Relaxed surfaces of Nb3Br4Te2 (C2/m)

Miller indices refer to the conventional cell with roughly a = 15.0 Å, b = 10.6 Å, c = 6.3 Å, beta = 107.3°. A slab's termination, or an adsorbate's site, needn't be the most stable one. Unless it was free, the lattice is the bulk crystal's, which may come from another functional.

A (100) slab (16 Br, 12 Nb and 8 Te atoms), relaxed in r2SCAN+D4:
36
Lattice="6.2928 0 0 0 10.6639 0 0 0 26.136" pbc="T T F"
Te 5.823 3.54 7.367
Te 5.823 7.124 7.367
Br 5.896 0 7.686
Br 2.703 1.767 8.11
Br 2.653 5.332 8.061
Br 2.703 8.897 8.11
Nb 0.146 5.332 9.382
Nb 0.151 1.884 9.46
Nb 0.151 8.78 9.46
Nb 4.153 3.578 9.56
Nb 4.153 7.086 9.56
Nb 4.174 0 9.662
Br 1.618 0 10.891
Br 1.606 3.603 10.938
Br 1.606 7.061 10.938
Br 4.756 5.332 11.423
Te 4.735 1.82 11.626
Te 4.735 8.844 11.626
Te 1.558 1.82 14.51
Te 1.558 8.844 14.51
Br 1.537 5.332 14.713
Br 4.675 0 15.245
Br 4.686 3.603 15.198
Br 4.686 7.061 15.198
Nb 2.119 0 16.474
Nb 2.14 3.578 16.576
Nb 2.14 7.086 16.576
Nb 6.142 1.884 16.676
Nb 6.142 8.78 16.676
Nb 6.147 5.332 16.754
Br 3.59 1.767 18.026
Br 3.59 8.897 18.026
Br 3.64 5.332 18.075
Br 0.397 0 18.45
Te 0.47 3.54 18.769
Te 0.47 7.124 18.769
